Relaxed structures: Ni(001) on Zr-ended SrZrO3(101) (orthorhombic perovskite structure)

The metal film is strained to fit the substrate, and the learned potential PET-MAD placed it. DFT then relaxed the substrate's upper half and the film's two nearest planes, with the rest of the film rigid.

The strained film alone (100 Ni atoms), relaxed in r2SCAN+rVV10:
100
Lattice="-8.2028 8.1875 0 -8.2028 -8.1875 0 0 0 25.0045" pbc="T T F"
Ni -6.182 -4.336 12.643
Ni -10.215 -5.847 13.883
Ni -7.798 -5.469 13.918
Ni -11.716 0.945 13.938
Ni -9.246 1.312 13.887
Ni -6.827 1.679 13.878
Ni -4.428 2.005 13.877
Ni -11.838 -3.891 14.139
Ni -9.547 -3.525 14.14
Ni -7.311 -3.025 14.137
Ni -4.975 -2.795 14.095
Ni -2.681 -2.428 14.135
Ni -14.509 -1.702 14.147
Ni -12.221 -1.408 14.145
Ni -9.933 -1.006 14.138
Ni -7.629 -0.602 14.139
Ni -5.287 -0.298 14.132
Ni -2.933 0.044 14.125
Ni -0.533 0.394 14.111
Ni -14.43 0.784 14.071
Ni -10.655 3.291 14.128
Ni -8.304 3.634 14.131
Ni -5.962 3.985 14.132
Ni -8.592 6.111 14.142
Ni -13.013 2.927 14.15
Ni -5.996 -4.064 15.906
Ni -13.19 -2.757 15.892
Ni -10.886 -2.436 15.885
Ni -8.59 -2.075 15.906
Ni -6.278 -1.75 15.892
Ni -3.982 -1.437 15.883
Ni -1.677 -1.102 15.893
Ni -13.483 -0.441 15.922
Ni -11.897 4.435 15.905
Ni -9.593 4.775 15.893
Ni -7.288 5.112 15.887
Ni -7.577 7.43 15.907
Ni -7.878 -6.654 15.96
Ni -10.562 -4.726 15.966
Ni -8.276 -4.372 15.968
Ni -11.189 -0.142 15.961
Ni -8.898 0.213 15.968
Ni -6.59 0.546 15.964
Ni -4.281 0.861 15.96
Ni -1.97 1.188 15.959
Ni -13.818 1.844 16.036
Ni -11.544 2.14 15.981
Ni -9.259 2.489 15.963
Ni -6.96 2.821 15.965
Ni -4.662 3.138 15.965
Ni -9.237 -5.693 17.792
Ni -6.94 -5.365 17.792
Ni -11.862 -3.728 17.792
Ni -9.565 -3.4 17.792
Ni -7.268 -3.073 17.792
Ni -4.971 -2.745 17.792
Ni -2.675 -2.418 17.792
Ni -14.487 -1.763 17.792
Ni -12.19 -1.435 17.792
Ni -9.893 -1.108 17.792
Ni -7.596 -0.78 17.792
Ni -5.3 -0.453 17.792
Ni -3.003 -0.126 17.792
Ni -0.706 0.202 17.792
Ni -14.815 0.529 17.792
Ni -12.518 0.857 17.792
Ni -10.221 1.184 17.792
Ni -7.924 1.512 17.792
Ni -5.628 1.839 17.792
Ni -3.331 2.167 17.792
Ni -12.846 3.149 17.792
Ni -10.549 3.477 17.792
Ni -8.253 3.804 17.792
Ni -5.956 4.132 17.792
Ni -8.581 6.097 17.792
Ni -7.924 -6.675 19.525
Ni -10.549 -4.711 19.525
Ni -8.252 -4.383 19.525
Ni -5.956 -4.056 19.525
Ni -13.174 -2.746 19.525
Ni -10.877 -2.418 19.525
Ni -8.581 -2.091 19.525
Ni -6.284 -1.763 19.525
Ni -3.987 -1.436 19.525
Ni -1.69 -1.108 19.525
Ni -13.502 -0.453 19.525
Ni -11.206 -0.126 19.525
Ni -8.909 0.202 19.525
Ni -6.612 0.529 19.525
Ni -4.315 0.857 19.525
Ni -2.018 1.185 19.525
Ni -13.83 1.84 19.525
Ni -11.534 2.167 19.525
Ni -9.237 2.494 19.525
Ni -6.94 2.822 19.525
Ni -4.643 3.149 19.525
Ni -11.862 4.459 19.525
Ni -9.565 4.787 19.525
Ni -7.268 5.114 19.525
Ni -7.596 7.407 19.525

The substrate's slab alone (48 O, 16 Sr and 16 Zr atoms), relaxed in r2SCAN+rVV10:
80
Lattice="-8.2028 8.1875 0 -8.2028 -8.1875 0 0 0 25.0045" pbc="T T F"
O -8.404 -3.688 5.5
Sr -10.205 -2.046 5.512
Sr -6.499 -2.046 5.531
O -8.404 -0.404 5.501
O -12.02 0.35 5.502
O -3.817 0.35 5.502
O -12.02 3.743 5.502
O -3.817 3.743 5.502
O -8.404 4.5 5.5
Sr -10.205 6.142 5.512
Sr -6.499 6.141 5.531
O -8.404 7.784 5.501
Sr -10.179 -6.14 5.717
Sr -13.973 2.047 5.717
Sr -10.179 2.047 5.717
Sr -5.771 2.047 5.717
O -7.9 -6.14 7.051
O -7.9 2.047 7.051
O -6.089 -3.747 7.231
O -14.291 -0.345 7.231
O -6.089 -0.345 7.231
O -6.089 4.44 7.231
O -11.822 -2.046 7.321
O -3.619 -2.046 7.321
Zr -12.229 -4.088 7.489
Zr -8.147 -4.107 7.488
Zr -16.35 0.014 7.489
Zr -12.229 -0.005 7.489
Zr -8.147 0.014 7.489
Zr -4.026 -0.005 7.489
Zr -12.229 4.1 7.489
Zr -8.147 4.08 7.488
O -10.184 -4.418 7.832
O -10.184 0.325 7.832
O -1.981 0.325 7.832
O -12.62 2.047 7.766
O -4.418 2.047 7.766
O -10.184 3.769 7.832
O -8.363 -2.047 7.92
O -8.363 6.141 7.92
Sr -6.216 -2.047 9.537
Sr -6.216 6.14 9.537
O -7.798 -4.412 9.567
O -12.507 -3.766 9.606
O -4.304 -3.765 9.606
Sr -10.253 -2.047 9.643
Sr -2.05 -2.047 9.643
O -12.507 -0.329 9.606
O -4.304 -0.328 9.606
O -16 0.318 9.567
O -7.797 0.318 9.567
O -7.798 3.776 9.567
Sr -10.131 -6.141 9.819
Sr -10.131 2.046 9.819
Sr -14.162 2.047 9.867
Sr -5.959 2.047 9.867
O -10.164 -4.015 11.273
O -8.056 -2.047 11.287
O -10.164 -0.079 11.271
O -1.961 -0.079 11.271
O -10.164 4.172 11.273
O -8.056 6.14 11.287
O -12.12 2.046 11.385
O -3.917 2.046 11.385
Zr -8.086 -4.122 11.507
Zr -16.288 0.026 11.507
Zr -8.086 0.026 11.507
Zr -8.086 4.066 11.507
Zr -12.243 -4.022 11.555
Zr -4.041 -4.022 11.555
Zr -12.243 -0.073 11.554
Zr -4.04 -0.073 11.554
O -8.3 -6.142 11.79
O -6.065 -4.204 11.789
O -14.268 0.108 11.789
O -6.065 0.108 11.789
O -8.3 2.046 11.79
O -6.065 3.983 11.789
O -12.179 -2.047 12.007
O -3.976 -2.047 12.007

The strained film alone (100 Ni atoms), relaxed in r2SCAN+rVV10:
100
Lattice="-8.2028 8.1875 0 -8.2028 -8.1875 0 0 0 25.0045" pbc="T T F"
Ni -8.836 -5.735 14.025
Ni -6.539 -5.408 14.025
Ni -11.461 -3.77 14.025
Ni -9.164 -3.443 14.025
Ni -6.867 -3.115 14.025
Ni -4.571 -2.788 14.025
Ni -14.086 -1.805 14.025
Ni -11.789 -1.478 14.025
Ni -9.492 -1.15 14.025
Ni -7.196 -0.823 14.025
Ni -4.899 -0.495 14.025
Ni -2.602 -0.168 14.025
Ni -0.305 0.16 14.025
Ni -14.414 0.487 14.025
Ni -12.117 0.815 14.025
Ni -9.821 1.142 14.025
Ni -7.524 1.47 14.025
Ni -5.227 1.797 14.025
Ni -2.93 2.125 14.025
Ni -12.445 3.107 14.025
Ni -10.149 3.435 14.025
Ni -7.852 3.762 14.025
Ni -5.555 4.09 14.025
Ni -10.477 5.727 14.025
Ni -8.18 6.055 14.025
Ni -7.525 -6.717 15.816
Ni -10.15 -4.752 15.816
Ni -7.853 -4.425 15.816
Ni -5.556 -4.097 15.816
Ni -12.775 -2.787 15.816
Ni -10.478 -2.46 15.816
Ni -8.181 -2.132 15.816
Ni -5.884 -1.805 15.816
Ni -3.588 -1.477 15.816
Ni -1.291 -1.15 15.816
Ni -15.4 -0.822 15.816
Ni -13.103 -0.495 15.816
Ni -10.806 -0.167 15.816
Ni -8.509 0.16 15.816
Ni -6.212 0.488 15.816
Ni -3.916 0.815 15.816
Ni -1.619 1.143 15.816
Ni -13.431 1.798 15.816
Ni -11.134 2.125 15.816
Ni -8.837 2.453 15.816
Ni -6.541 2.78 15.816
Ni -4.244 3.108 15.816
Ni -11.462 4.418 15.816
Ni -9.166 4.745 15.816
Ni -6.869 5.073 15.816
Ni -8.838 -5.735 17.661
Ni -6.541 -5.408 17.661
Ni -11.462 -3.77 17.661
Ni -9.166 -3.443 17.661
Ni -6.869 -3.115 17.661
Ni -4.572 -2.788 17.661
Ni -14.087 -1.805 17.661
Ni -11.791 -1.478 17.661
Ni -9.494 -1.15 17.661
Ni -7.197 -0.823 17.661
Ni -4.9 -0.495 17.661
Ni -2.603 -0.168 17.661
Ni -0.307 0.16 17.661
Ni -14.415 0.487 17.661
Ni -12.119 0.815 17.661
Ni -9.822 1.142 17.661
Ni -7.525 1.47 17.661
Ni -5.228 1.797 17.661
Ni -2.931 2.125 17.661
Ni -12.447 3.107 17.661
Ni -10.15 3.435 17.661
Ni -7.853 3.762 17.661
Ni -5.556 4.09 17.661
Ni -10.478 5.727 17.661
Ni -8.181 6.055 17.661
Ni -7.525 -6.718 19.395
Ni -10.15 -4.753 19.395
Ni -7.853 -4.425 19.395
Ni -5.556 -4.098 19.395
Ni -12.775 -2.788 19.395
Ni -10.478 -2.46 19.395
Ni -8.181 -2.133 19.395
Ni -5.884 -1.805 19.395
Ni -3.588 -1.478 19.395
Ni -1.291 -1.15 19.395
Ni -15.4 -0.823 19.395
Ni -13.103 -0.495 19.395
Ni -10.806 -0.168 19.395
Ni -8.509 0.16 19.395
Ni -6.213 0.487 19.395
Ni -3.916 0.815 19.395
Ni -1.619 1.142 19.395
Ni -13.431 1.797 19.395
Ni -11.134 2.125 19.395
Ni -8.837 2.452 19.395
Ni -6.541 2.78 19.395
Ni -4.244 3.107 19.395
Ni -11.462 4.417 19.395
Ni -9.166 4.745 19.395
Ni -6.869 5.072 19.395
